Relaxed structures from a DFT study of interstitial H near the interface of SiO2 on Si(110)

They can include metastable forms and reference structures, such as a clean host or a free molecule. Learned potentials proposed many of the starting structures, and made any amorphous part.

A periodic cell (H7O73Si152, charge -1), relaxed in r2SCAN:
232
Lattice="10.8886 0 0 0 11.5491 0 -0.1241 0.8352 31.0585" pbc="T T T"
Si 1.562 0.417 0.608
Si 7.918 2.193 0.677
Si 3.026 2.295 0.667
Si 3.01 6.09 0.659
Si 7.971 6.116 0.661
Si 1.485 7.88 0.693
Si 2.708 9.907 0.729
Si 6.657 0.221 0.843
Si 8.144 9.982 0.849
Si 6.673 4.175 0.871
Si 6.762 8.108 0.873
O 0.541 4.191 1.075
Si 0.055 0.367 2.498
Si 9.44 2.194 2.522
Si 10.725 4.162 2.538
Si 9.445 6.124 2.541
Si 0.019 7.974 2.564
Si 9.618 9.958 2.64
Si 4.109 6.095 2.722
Si 3.999 9.913 2.701
Si 5.349 0.28 2.763
Si 4.06 2.235 2.756
Si 5.406 4.152 2.807
Si 5.412 8.039 2.777
Si 1.31 0.321 4.515
Si 8.147 2.2 4.514
Si 1.28 4.158 4.466
Si 8.14 6.098 4.522
Si 1.309 7.988 4.544
Si 6.801 0.275 4.591
Si 2.649 2.244 4.594
Si 6.829 4.147 4.624
Si 2.663 6.071 4.555
Si 6.822 8.037 4.624
Si 2.639 9.926 4.587
Si 8.21 9.939 4.559
Si 9.5 2.215 6.444
Si 10.849 4.148 6.426
Si 9.495 6.075 6.448
Si -0.025 0.3 6.462
Si 5.407 0.289 6.486
Si 4.051 2.226 6.482
Si 5.422 4.144 6.503
Si 4.052 6.066 6.461
Si 5.408 8.005 6.503
Si 10.856 7.99 6.479
Si 4.034 9.921 6.49
Si 9.516 9.924 6.499
Si 1.337 0.293 8.388
Si 6.765 0.287 8.402
Si 2.695 2.217 8.4
Si 8.129 2.212 8.368
Si 1.327 4.139 8.357
Si 6.771 4.137 8.417
Si 2.698 6.06 8.387
Si 8.125 6.067 8.37
Si 1.336 7.982 8.397
Si 6.762 7.99 8.424
Si 2.688 9.912 8.417
Si 8.127 9.912 8.398
Si -0.036 0.28 10.306
Si 5.403 0.28 10.319
Si 4.044 2.206 10.324
Si 9.491 2.204 10.287
Si -0.039 4.134 10.281
Si 5.406 4.13 10.331
Si 4.048 6.056 10.315
Si 9.488 6.06 10.286
Si -0.03 7.978 10.319
Si 4.045 9.903 10.343
Si 9.497 9.901 10.308
Si 5.408 7.982 10.352
Si 2.666 2.198 12.23
Si 8.125 2.194 12.205
Si 1.316 4.131 12.21
Si 6.769 4.124 12.242
Si 2.685 6.052 12.229
Si 8.126 6.052 12.206
Si 8.139 9.895 12.227
Si 1.316 11.815 12.239
Si 6.771 11.811 12.226
Si 1.322 7.975 12.257
Si 6.767 7.983 12.279
Si 2.684 9.898 12.27
Si 4.046 2.174 14.127
Si 9.501 2.185 14.105
Si -0.046 4.115 14.129
Si 4.064 6.06 14.135
Si 9.481 6.05 14.117
Si 5.4 11.815 14.136
Si 5.392 4.104 14.153
Si -0.042 7.966 14.184
Si 5.4 7.985 14.216
Si 4.019 9.895 14.221
Si 9.481 9.883 14.157
Si -0.043 11.807 14.165
Si 8.192 2.188 16.036
Si 1.427 4.092 15.967
Si 8.063 6.038 15.984
Si 2.686 6.05 16.022
Si 8.064 9.891 16.037
Si 6.767 11.841 16.04
Si 2.735 2.148 16.062
Si 6.767 4.083 16.055
Si 1.273 7.949 16.148
Si 1.287 11.831 16.115
Si 6.694 7.972 16.197
Si 2.636 9.878 16.162
Si 9.486 5.925 17.808
Si 9.605 2.317 17.948
Si 0.157 4.175 17.881
Si 9.391 9.929 17.943
Si 4.087 2.157 17.997
Si 5.418 4.089 17.994
Si 3.996 5.964 17.956
Si 10.673 7.944 18.01
Si 5.407 11.763 17.952
Si 3.961 9.934 18.133
Si 10.804 11.801 18.059
Si 5.266 7.904 18.158
O 8.553 2.765 19.143
O 8.538 5.518 19.102
H 3.194 2.16 19.195
O 0.985 4.315 19.319
O 3.068 5.931 19.314
O 8.453 9.993 19.303
O 6.367 11.645 19.28
O 6.322 4.122 19.38
O 0.841 11.589 19.406
O 3.109 10.249 19.521
O 6.035 7.599 19.604
Si 7.906 4.148 19.7
Si 1.893 5.315 20.229
Si 7.361 10.772 20.199
Si 0.269 7.912 20.302
Si 1.764 10.643 20.351
O 1.018 6.551 20.796
O 1.045 9.258 20.767
H 9.827 7.935 20.933
Si 6.069 8.122 21.132
O 6.589 9.655 21.073
O 8.034 11.836 21.196
O 8.22 4.17 21.253
O 2.514 4.514 21.472
O 2.012 11.458 21.708
O 4.599 8.15 21.822
O 6.978 7.168 22.094
O 3.151 2.105 22.356
O 4.985 3.997 22.353
Si 3.392 3.696 22.534
Si 7.701 0.801 22.69
O 6.651 2.021 22.721
Si 8.733 4.601 22.704
O 9.204 6.157 22.784
Si 2.131 0.98 22.913
O 9.984 3.685 23.114
O 9.107 1.189 23.329
O 0.752 1.696 23.349
Si 8.123 7.273 23.266
Si 6.118 3.4 23.365
Si 4.44 8.314 23.431
O 8.415 8.877 23.366
O 7.004 11.164 23.508
O 7.396 4.366 23.608
Si 10.209 2.243 23.827
O 3.211 9.28 23.779
O 5.835 8.912 24.028
O 2.988 4.052 24.068
O 4.104 6.856 24.062
Si 7.243 9.717 24.15
O 2.713 11.778 24.224
O 0.808 10.091 24.648
O 5.377 3.2 24.798
O 7.9 6.902 24.843
Si 2.407 10.281 24.772
H 0.366 9.297 24.959
O 9.966 2.424 25.403
Si 3.954 3.765 25.355
Si 3.664 6.654 25.618
O 7.674 9.951 25.689
O 2.064 6.803 25.818
O 9.056 4.851 26.001
O 10.38 7.097 25.965
O 4.149 5.19 26.11
Si 8.882 6.452 26.066
H 6.811 0.745 26.258
O 3.296 2.661 26.306
O 2.915 10.043 26.292
O 4.41 7.847 26.404
Si 9.6 3.441 26.61
Si 6.861 10.912 26.733
O 5.382 10.311 26.843
Si 0.847 6.989 26.872
Si 4.148 9.315 27.045
O 0.041 3.617 27.446
O 8.234 6.992 27.441
O 8.374 2.858 27.509
O 1.467 1.224 27.6
Si 2.695 2.265 27.749
O 1.06 8.388 27.655
O 0.821 5.899 28.03
O 7.54 10.848 28.196
O 9.923 12.007 28.349
O 3.838 1.464 28.596
O 2.239 3.585 28.55
O 3.984 9.016 28.625
O 9.724 9.409 28.555
Si 0.799 4.413 28.736
O 6.081 2.751 28.8
Si 7.571 3.373 28.805
O 7.371 4.966 28.761
Si 7.498 6.564 28.806
Si 0.594 12.112 28.777
O 6.031 7.256 28.854
Si 0.405 9.171 28.893
Si 8.975 10.804 28.896
O 1.145 10.606 29.021
Si 4.934 2.002 29.648
Si 4.921 8.15 29.631
H 10.544 4.158 29.666
O 8.366 6.977 30.128
O 0.694 1.365 30.183
O 8.359 2.951 30.17
O 0.531 8.458 30.335
O 5.635 0.824 30.516
O 3.985 7.188 30.509
O 8.866 10.927 30.498
O 5.701 9.187 30.591
O 4.2 2.98 30.702
H 3.558 10.725 30.67
H 5.586 5.072 30.803
Si 1.695 5.031 31.052

A periodic cell (H7O73Si152, net moment 1 μB), relaxed in r2SCAN:
232
Lattice="10.8886 0 0 0 11.5491 0 -0.1241 0.8352 31.0585" pbc="T T T"
H 10.834 5.628 0.085
Si 0.994 4.617 0.427
Si 1.492 0.394 0.599
Si 7.93 2.178 0.637
Si 2.862 6.074 0.691
Si 7.968 6.108 0.654
Si 1.474 7.977 0.68
Si 2.744 9.954 0.726
Si 6.627 0.236 0.838
Si 2.933 2.245 0.808
Si 8.069 9.949 0.785
Si 6.684 4.157 0.85
Si 6.684 8.054 0.859
Si 0.004 0.319 2.482
Si 9.479 2.207 2.461
Si 10.866 4.123 2.524
Si 9.492 6.063 2.502
Si -0.006 7.973 2.543
Si 9.535 9.923 2.61
Si 4.071 6.046 2.697
Si 4.003 9.915 2.71
Si 5.368 0.266 2.782
Si 4.089 2.236 2.81
Si 5.429 4.147 2.796
Si 5.378 8.011 2.778
Si 1.294 0.297 4.496
Si 8.177 2.211 4.476
Si 1.294 4.133 4.502
Si 8.174 6.083 4.493
Si 1.296 7.98 4.526
Si 6.823 0.285 4.6
Si 2.646 2.216 4.62
Si 6.844 4.147 4.621
Si 2.653 6.058 4.558
Si 6.81 8 4.615
Si 2.634 9.914 4.587
Si 8.183 9.915 4.557
Si 9.503 2.208 6.431
Si 10.851 4.139 6.444
Si 9.5 6.067 6.445
Si 5.422 0.285 6.493
Si 10.858 0.287 6.452
Si 4.059 2.212 6.501
Si 5.428 4.136 6.499
Si 4.054 6.057 6.463
Si 5.413 7.99 6.506
Si 10.861 7.981 6.475
Si 4.045 9.914 6.483
Si 9.51 9.908 6.49
Si 1.341 0.283 8.38
Si 6.775 0.28 8.412
Si 2.699 2.21 8.414
Si 8.134 2.207 8.36
Si 1.336 4.134 8.369
Si 6.776 4.132 8.417
Si 2.704 6.055 8.391
Si 8.132 6.061 8.37
Si 1.346 7.98 8.394
Si 6.769 7.983 8.427
Si 2.701 9.908 8.416
Si 8.135 9.905 8.402
Si -0.025 0.277 10.304
Si 5.416 0.277 10.332
Si 4.055 2.203 10.335
Si 9.502 2.202 10.28
Si -0.03 4.132 10.289
Si 5.417 4.128 10.337
Si 4.061 6.054 10.318
Si 9.5 6.059 10.286
Si -0.017 7.977 10.32
Si 4.057 9.902 10.348
Si 9.509 9.898 10.312
Si 5.419 7.98 10.357
Si 2.68 2.198 12.242
Si 8.141 2.195 12.203
Si 1.331 4.132 12.214
Si 6.787 4.125 12.248
Si 2.699 6.053 12.233
Si 8.144 6.055 12.21
Si 8.158 9.896 12.236
Si 1.329 11.816 12.24
Si 6.788 11.811 12.239
Si 1.336 7.977 12.26
Si 6.785 7.985 12.283
Si 2.698 9.9 12.277
Si 4.068 2.178 14.137
Si 9.52 2.188 14.102
Si -0.026 4.119 14.134
Si 4.085 6.064 14.137
Si 9.502 6.056 14.123
Si 5.411 4.108 14.163
Si -0.019 7.972 14.195
Si 5.417 7.991 14.218
Si 4.038 9.901 14.228
Si 9.501 9.887 14.169
Si -0.022 11.812 14.17
Si 5.419 11.817 14.154
Si 8.208 2.192 16.031
Si 1.459 4.096 15.964
Si 8.075 6.047 15.985
Si 2.717 6.056 16.029
Si 8.081 9.897 16.049
Si 2.77 2.154 16.081
Si 6.784 4.089 16.07
Si 1.319 11.838 16.118
Si 6.784 11.845 16.064
Si 1.306 7.959 16.158
Si 6.708 7.981 16.2
Si 2.671 9.891 16.181
Si 9.507 5.933 17.799
Si 9.629 2.317 17.931
Si 0.172 4.179 17.862
Si 4.122 2.17 18.026
Si 5.454 4.103 18.029
Si 4.026 5.975 17.969
Si 10.694 7.948 18.008
Si 9.417 9.935 17.951
Si 5.457 11.783 18.007
Si -0.059 11.805 18.053
Si 5.285 7.923 18.167
Si 3.991 9.961 18.168
O 8.572 2.758 19.124
O 8.573 5.521 19.103
H 3.217 2.174 19.215
O 0.993 4.322 19.302
O 3.077 5.947 19.313
O 8.505 10.017 19.33
O 6.432 11.683 19.334
O 6.365 4.135 19.415
O 0.854 11.592 19.409
O 6.075 7.633 19.606
O 3.128 10.272 19.553
Si 7.957 4.145 19.702
Si 1.898 5.319 20.213
Si 7.429 10.797 20.243
Si 0.28 7.908 20.3
Si 1.765 10.647 20.363
O 1.023 6.545 20.801
O 1.059 9.252 20.768
H 9.837 7.935 20.933
Si 6.098 8.151 21.133
O 6.642 9.676 21.104
O 8.35 4.145 21.243
O 8.133 11.825 21.27
O 2.516 4.495 21.445
O 1.961 11.453 21.738
O 4.619 8.18 21.809
O 6.982 7.181 22.105
O 4.991 3.97 22.303
O 3.136 2.084 22.355
Si 3.398 3.675 22.493
Si 7.742 0.813 22.743
O 6.678 2.019 22.69
Si 8.781 4.613 22.705
O 9.223 6.178 22.799
Si 2.118 0.972 22.939
O 10.013 3.723 23.223
Si 6.142 3.406 23.311
Si 8.115 7.268 23.281
O 0.756 1.698 23.433
Si 4.434 8.313 23.415
O 8.405 8.868 23.435
O 9.082 1.257 23.498
O 7.026 11.177 23.55
O 7.412 4.381 23.56
O 3.175 9.241 23.772
Si 10.237 2.284 23.937
O 3.005 4.046 24.029
O 4.116 6.84 24.032
O 5.803 8.935 24.044
Si 7.22 9.722 24.184
O 2.724 11.759 24.237
O 0.795 10.101 24.661
O 5.424 3.231 24.758
O 7.856 6.847 24.844
H 0.349 9.258 24.759
Si 2.4 10.26 24.766
Si 3.985 3.748 25.296
O 10.093 2.511 25.541
Si 3.635 6.626 25.571
O 2.024 6.798 25.733
O 7.604 9.94 25.739
O 10.317 7.14 25.951
O 9.08 4.877 26.134
O 4.099 5.162 26.089
Si 8.827 6.475 26.09
O 3.383 2.568 26.204
O 2.914 10.017 26.288
H 6.617 12.241 26.282
O 4.366 7.796 26.4
Si 9.467 3.419 26.722
Si 0.817 7.007 26.787
Si 6.779 10.878 26.788
O 5.353 10.198 27.029
Si 4.084 9.236 27.085
O 8.136 2.802 27.422
O 8.136 7.051 27.432
O 1.408 1.33 27.512
Si 2.714 2.266 27.627
O 1.068 8.343 27.644
O 10.534 3.529 27.933
O 0.778 5.833 27.883
O 2.268 3.692 28.25
O 7.529 10.899 28.219
O 9.905 12.062 28.346
O 9.75 9.463 28.487
O 3.757 1.5 28.606
Si 0.848 4.385 28.572
O 3.829 8.865 28.645
O 7.419 4.968 28.734
Si 0.591 12.164 28.706
Si 7.465 3.369 28.786
Si 7.423 6.568 28.793
Si 0.433 9.235 28.818
O 5.931 2.882 28.871
O 5.902 7.131 28.873
O 1.186 10.666 28.853
Si 8.979 10.834 28.877
Si 4.746 7.971 29.644
Si 4.79 2.099 29.691
O 0.738 1.374 30.132
O 8.313 2.915 30.104
O 8.289 7.028 30.098
O 0.714 4.458 30.174
O 0.574 8.608 30.291
O 3.753 6.96 30.438
O 8.873 10.905 30.485
O 5.495 0.944 30.573
H 3.552 10.768 30.634
O 3.954 3.085 30.676
O 5.488 8.982 30.66
H 5.588 5.043 30.789

A periodic cell (H7O73Si152, net moment 1 μB), relaxed in r2SCAN:
232
Lattice="10.8886 0 0 0 11.5491 0 -0.1241 0.8352 31.0585" pbc="T T T"
Si 1.526 0.315 0.645
Si 1.497 4.09 0.573
Si 7.96 2.163 0.666
Si 2.842 6.033 0.721
Si 1.434 7.892 0.716
Si 2.738 9.856 0.749
Si 2.91 2.214 0.813
Si 8.059 9.922 0.813
Si 6.639 0.226 0.856
Si 6.734 4.156 0.888
Si 6.737 7.981 0.856
Si 8.041 6.061 0.972
Si 0.024 0.287 2.519
Si 9.519 2.193 2.478
Si 0.043 4.103 2.499
Si -0.003 7.964 2.6
Si 9.535 9.906 2.635
Si 4.089 6.031 2.714
Si 9.565 6.027 2.682
Si 4.006 9.874 2.734
Si 5.348 0.248 2.783
Si 4.06 2.208 2.832
Si 5.423 4.111 2.8
Si 5.403 7.986 2.763
Si 1.299 0.272 4.537
Si 8.188 2.187 4.482
Si 1.308 4.115 4.521
Si 6.82 0.264 4.598
Si 6.843 4.116 4.632
Si 2.668 6.039 4.575
Si 8.203 6.036 4.606
Si 1.314 7.965 4.567
Si 6.833 7.96 4.614
Si 2.649 9.895 4.619
Si 8.18 9.893 4.577
Si 2.646 2.192 4.66
Si 9.505 2.189 6.446
Si 5.432 0.268 6.505
Si 10.855 0.265 6.48
Si 4.064 2.191 6.53
Si 5.434 4.113 6.516
Si 10.855 4.119 6.465
Si 4.064 6.037 6.481
Si 9.506 6.043 6.545
Si -0.027 7.962 6.506
Si 5.43 7.965 6.507
Si 4.064 9.893 6.505
Si 9.508 9.888 6.51
Si 1.344 0.265 8.4
Si 6.779 0.266 8.425
Si 2.701 2.191 8.438
Si 8.136 2.192 8.373
Si 1.342 4.115 8.385
Si 6.776 4.115 8.44
Si 2.706 6.04 8.404
Si 8.13 6.043 8.442
Si 1.35 7.966 8.418
Si 6.771 7.966 8.441
Si 2.708 9.892 8.432
Si 8.133 9.888 8.42
Si 9.503 2.19 10.29
Si -0.03 4.12 10.304
Si 4.056 6.043 10.331
Si 9.501 6.046 10.341
Si -0.018 7.965 10.342
Si 9.507 9.886 10.329
Si -0.027 11.813 10.319
Si 5.413 11.814 10.343
Si 4.053 2.189 10.357
Si 5.411 4.116 10.354
Si 5.414 7.969 10.364
Si 4.055 9.89 10.365
Si 8.132 2.188 12.204
Si 1.326 4.125 12.229
Si 2.692 6.045 12.243
Si 6.783 11.803 12.247
Si 2.672 2.19 12.258
Si 6.78 4.119 12.263
Si 8.138 6.047 12.253
Si 1.33 7.969 12.28
Si 6.779 7.976 12.288
Si 2.691 9.893 12.289
Si 8.151 9.888 12.25
Si 1.323 11.807 12.253
Si 4.06 2.175 14.149
Si 9.512 2.186 14.096
Si -0.039 4.116 14.143
Si 4.074 6.06 14.146
Si 5.401 4.104 14.174
Si 9.49 6.052 14.165
Si -0.032 7.969 14.212
Si 5.405 7.987 14.212
Si 4.029 9.897 14.236
Si 9.49 9.884 14.185
Si -0.035 11.809 14.176
Si 5.409 11.814 14.158
Si 8.202 2.192 16.018
Si 1.441 4.095 15.973
Si 8.058 6.043 16.026
Si 2.696 6.054 16.033
Si 2.755 2.157 16.086
Si 6.772 4.084 16.081
Si 8.068 9.9 16.064
Si 1.308 11.842 16.116
Si 6.775 11.85 16.063
Si 1.288 7.96 16.175
Si 6.694 7.985 16.186
Si 2.652 9.896 16.181
Si 9.481 5.922 17.847
Si 9.623 2.308 17.913
Si 0.158 4.179 17.875
Si 4.099 2.18 18.03
Si 5.434 4.108 18.034
Si 4.007 5.984 17.965
Si 10.664 7.95 18.021
Si 9.403 9.95 17.968
Si 5.443 11.805 17.999
Si 5.25 7.948 18.117
Si -0.059 11.806 18.052
Si 3.973 9.985 18.155
O 8.522 2.721 19.074
H 3.199 2.174 19.223
O 8.586 5.48 19.174
O 0.989 4.325 19.311
O 3.064 5.965 19.314
O 6.421 11.724 19.324
O 6.343 4.133 19.423
O 8.514 10.079 19.359
O 0.846 11.6 19.417
O 6.064 7.686 19.542
O 3.125 10.287 19.553
Si 7.934 4.092 19.708
Si 1.887 5.335 20.214
Si 7.411 10.851 20.248
Si 0.271 7.923 20.3
Si 1.762 10.656 20.366
O 1.008 6.558 20.802
O 1.064 9.258 20.771
H 9.834 7.97 20.944
Si 6.083 8.187 21.068
O 6.611 9.716 21.082
O 8.317 3.977 21.252
O 8.075 11.884 21.298
O 2.507 4.527 21.454
O 4.619 8.188 21.778
O 1.956 11.449 21.75
O 7.004 7.188 21.965
O 3.08 2.106 22.345
O 4.958 3.964 22.349
Si 3.36 3.688 22.509
O 9.219 6.109 22.623
Si 8.755 4.546 22.678
Si 7.692 0.809 22.796
O 6.578 1.97 22.823
Si 2.09 0.978 22.943
Si 8.157 7.242 23.106
O 9.993 3.706 23.265
O 8.456 8.835 23.339
O 0.709 1.662 23.443
Si 6.09 3.402 23.378
Si 4.461 8.313 23.387
O 9.024 1.268 23.559
O 7.393 4.347 23.556
O 7.037 11.115 23.562
O 3.262 9.302 23.785
Si 10.211 2.267 23.979
O 2.94 4.048 24.041
O 4.077 6.852 23.992
O 5.869 8.846 24.003
Si 7.274 9.646 24.145
O 2.724 11.801 24.249
H 0.453 9.203 24.496
O 7.88 6.771 24.637
O 0.834 10.074 24.623
O 5.358 3.308 24.831
Si 2.432 10.292 24.763
Si 3.897 3.807 25.335
Si 3.554 6.692 25.522
O 10.111 2.489 25.591
O 1.942 6.933 25.613
O 7.658 9.843 25.708
Si 8.762 6.429 25.941
O 10.221 7.173 25.961
O 9.098 4.856 26.071
O 3.965 5.238 26.098
H 6.745 12.186 26.214
O 3.269 2.686 26.295
O 2.9 10.079 26.306
O 4.302 7.842 26.358
Si 9.47 3.429 26.743
Si 0.765 7.04 26.717
Si 6.834 10.819 26.728
O 5.375 10.202 26.942
O 7.809 6.966 27.115
Si 4.081 9.276 27.069
O 8.124 2.846 27.446
O 1.413 1.322 27.605
Si 2.678 2.315 27.738
O 0.838 5.793 27.715
O 1.025 8.329 27.651
O 10.495 3.583 27.991
O 7.54 10.828 28.184
O 9.91 12.018 28.351
O 2.191 3.669 28.489
O 3.792 1.554 28.634
Si 0.793 4.473 28.625
Si 7.28 6.59 28.578
O 3.862 8.912 28.637
O 9.726 9.41 28.56
Si 7.495 3.418 28.831
O 7.541 5.028 28.824
O 5.725 6.973 28.772
Si 0.584 12.134 28.771
O 5.946 2.981 28.922
Si 0.434 9.186 28.865
O 1.16 10.624 28.927
Si 8.962 10.823 28.896
H 8.796 8.117 29.24
O 8.207 7.432 29.616
Si 4.714 7.926 29.616
Si 4.831 2.138 29.726
O 8.336 2.903 30.128
O 0.695 1.327 30.204
O 0.552 4.846 30.18
O 0.534 8.495 30.314
O 3.675 6.993 30.43
O 5.559 0.951 30.548
O 8.844 10.904 30.494
O 5.599 8.836 30.61
O 4.007 3.081 30.748
H 3.57 10.664 30.674
H 5.676 5.127 30.803

A periodic cell (H7O73Si152, net moment 1 μB), relaxed in r2SCAN:
232
Lattice="10.8886 0 0 0 11.5491 0 -0.1241 0.8352 31.0585" pbc="T T T"
Si 1.993 4.168 0.396
Si 1.5 0.335 0.61
Si 7.914 2.18 0.607
Si 7.953 6.091 0.645
Si 3.046 6.183 0.705
Si 1.443 7.888 0.714
Si 2.713 9.877 0.744
Si 6.67 0.196 0.814
Si 3.016 2.141 0.759
Si 6.655 4.149 0.847
Si 8.148 9.948 0.832
Si 6.752 8.088 0.867
O 0.533 4.19 1.136
Si 0.023 0.342 2.509
Si 9.407 2.171 2.499
Si 9.41 6.11 2.548
Si 10.677 4.144 2.604
Si -0.003 7.953 2.59
Si 9.593 9.934 2.649
Si 4.144 6.094 2.75
Si 4.014 9.895 2.71
Si 5.392 0.244 2.766
Si 4.092 2.186 2.808
Si 5.409 4.126 2.798
Si 5.442 8.035 2.798
Si 1.303 0.301 4.518
Si 8.14 2.183 4.514
Si 1.276 4.141 4.486
Si 8.129 6.084 4.541
Si 6.809 0.252 4.615
Si 2.643 2.221 4.615
Si 6.821 4.129 4.628
Si 2.66 6.058 4.559
Si 1.308 7.976 4.555
Si 2.643 9.912 4.591
Si 8.217 9.922 4.587
Si 6.827 8.029 4.655
Si 9.5 2.204 6.444
Si 10.85 4.137 6.447
Si -0.023 0.29 6.472
Si 5.404 0.277 6.5
Si 4.048 2.213 6.501
Si 5.418 4.132 6.511
Si 4.05 6.055 6.471
Si 9.497 6.063 6.46
Si 5.401 7.995 6.521
Si 10.861 7.978 6.495
Si 4.029 9.912 6.501
Si 9.525 9.912 6.519
Si 1.339 0.288 8.399
Si 6.767 0.281 8.414
Si 2.696 2.211 8.419
Si 8.13 2.206 8.371
Si 1.33 4.133 8.375
Si 6.772 4.131 8.424
Si 2.699 6.054 8.399
Si 8.126 6.061 8.382
Si 1.339 7.974 8.412
Si 6.764 7.984 8.436
Si 2.687 9.906 8.43
Si 8.128 9.906 8.413
Si -0.035 0.279 10.316
Si 5.408 0.278 10.333
Si 4.05 2.205 10.339
Si 9.493 2.203 10.293
Si -0.039 4.133 10.295
Si 5.411 4.129 10.342
Si 4.054 6.054 10.325
Si 9.491 6.058 10.299
Si -0.028 7.976 10.333
Si 9.501 9.9 10.323
Si 5.411 7.981 10.363
Si 4.049 9.902 10.354
Si 2.67 2.2 12.243
Si 8.13 2.197 12.213
Si 1.321 4.134 12.22
Si 2.689 6.054 12.238
Si 8.133 6.056 12.221
Si 8.146 9.898 12.244
Si 1.321 11.818 12.247
Si 6.778 11.813 12.239
Si 6.777 4.127 12.252
Si 1.326 7.977 12.269
Si 6.775 7.986 12.286
Si 2.688 9.901 12.28
Si 4.057 2.182 14.136
Si 9.509 2.191 14.112
Si -0.039 4.122 14.139
Si 4.072 6.067 14.142
Si 9.489 6.057 14.134
Si 5.407 11.821 14.149
Si 5.399 4.112 14.162
Si -0.035 7.973 14.2
Si 5.405 7.993 14.216
Si 4.027 9.902 14.228
Si 9.489 9.89 14.174
Si -0.035 11.815 14.174
Si 8.199 2.197 16.042
Si 1.441 4.103 15.971
Si 8.066 6.047 16.001
Si 2.699 6.062 16.033
Si 2.751 2.161 16.072
Si 6.773 4.091 16.066
Si 8.071 9.903 16.054
Si 1.308 11.844 16.116
Si 6.774 11.851 16.054
Si 1.284 7.96 16.163
Si 6.701 7.984 16.191
Si 2.649 9.889 16.173
Si 9.49 5.935 17.826
Si 9.62 2.325 17.947
Si 0.163 4.188 17.878
Si 4.097 2.172 18.013
Si 5.431 4.102 18.011
Si 4.013 5.981 17.967
Si 10.676 7.957 18.02
Si 9.411 9.954 17.954
Si 5.424 11.783 17.974
Si 5.281 7.927 18.146
Si 3.975 9.954 18.145
Si -0.06 11.816 18.055
O 8.569 2.762 19.149
O 8.569 5.515 19.138
H 3.198 2.174 19.206
O 0.993 4.331 19.314
O 3.077 5.955 19.321
O 8.51 10.069 19.337
O 6.389 11.677 19.303
O 6.341 4.13 19.395
O 0.852 11.598 19.412
O 3.119 10.259 19.534
O 6.099 7.65 19.572
Si 7.925 4.141 19.714
Si 1.899 5.33 20.223
Si 7.4 10.829 20.225
Si 0.277 7.92 20.308
Si 1.77 10.65 20.357
O 1.025 6.558 20.807
O 1.054 9.265 20.78
H 9.837 7.944 20.948
Si 6.116 8.161 21.099
O 6.652 9.687 21.092
O 8.039 11.9 21.243
O 8.233 4.134 21.274
O 2.52 4.513 21.459
O 2.005 11.46 21.723
O 4.634 8.197 21.766
O 6.994 7.186 22.072
O 3.151 2.104 22.365
O 4.98 4.006 22.379
Si 3.385 3.697 22.526
Si 7.699 0.833 22.745
Si 8.741 4.596 22.715
O 6.612 2.018 22.815
O 9.206 6.153 22.791
Si 2.133 0.981 22.925
O 10.004 3.712 23.163
Si 8.118 7.268 23.255
O 9.085 1.247 23.421
O 0.756 1.696 23.383
Si 6.104 3.427 23.409
Si 4.482 8.338 23.372
O 8.45 8.86 23.395
O 7.41 4.363 23.633
O 7.049 11.165 23.553
O 3.245 9.285 23.749
Si 10.231 2.271 23.869
O 4.184 6.865 23.996
O 5.861 8.925 23.999
O 2.945 4.054 24.055
Si 7.272 9.708 24.162
O 2.716 11.78 24.24
H 0.413 9.194 24.516
O 0.813 10.064 24.584
Si 2.41 10.264 24.735
O 7.847 6.867 24.826
O 5.354 3.304 24.851
Si 3.896 3.819 25.355
O 10.053 2.479 25.467
Si 3.65 6.737 25.523
O 2.058 7.084 25.559
O 7.665 9.902 25.718
O 10.328 7.174 25.849
Si 8.856 6.48 26.039
O 9.113 4.882 26.058
O 3.98 5.261 26.102
H 6.865 0.724 26.274
O 3.267 2.695 26.317
O 2.874 10.021 26.275
O 4.423 7.87 26.369
Si 9.447 3.407 26.636
Si 0.853 7.018 26.631
Si 6.857 10.888 26.738
O 5.347 10.356 26.817
Si 4.136 9.33 27.016
O 8.12 2.831 27.37
O 0.994 5.606 27.373
O 8.242 7.014 27.431
O 1.423 1.222 27.569
Si 2.676 2.225 27.734
O 10.53 3.457 27.828
O 1.028 8.159 27.753
O 7.508 10.788 28.217
O 9.895 11.955 28.325
Si 0.794 4.406 28.417
O 2.165 3.55 28.535
O 9.71 9.352 28.524
O 3.785 1.429 28.607
O 3.978 9.025 28.598
Si 7.465 3.378 28.748
O 7.321 4.974 28.685
Si 0.571 12.051 28.737
O 5.973 2.785 28.829
Si 7.479 6.569 28.779
O 6.02 7.272 28.845
Si 0.381 9.099 28.881
O 1.134 10.537 28.918
Si 8.959 10.745 28.884
Si 4.899 8.158 29.613
Si 4.877 1.966 29.668
H 0.344 4.924 29.713
O 8.332 2.977 30.077
O 8.355 6.935 30.11
O 0.689 1.28 30.16
O 0.497 8.456 30.358
O 3.938 7.192 30.474
O 8.891 10.865 30.489
O 5.609 12.344 30.508
O 5.66 9.176 30.607
H 3.52 10.7 30.649
O 4.125 2.926 30.722
H 5.554 5.054 30.787
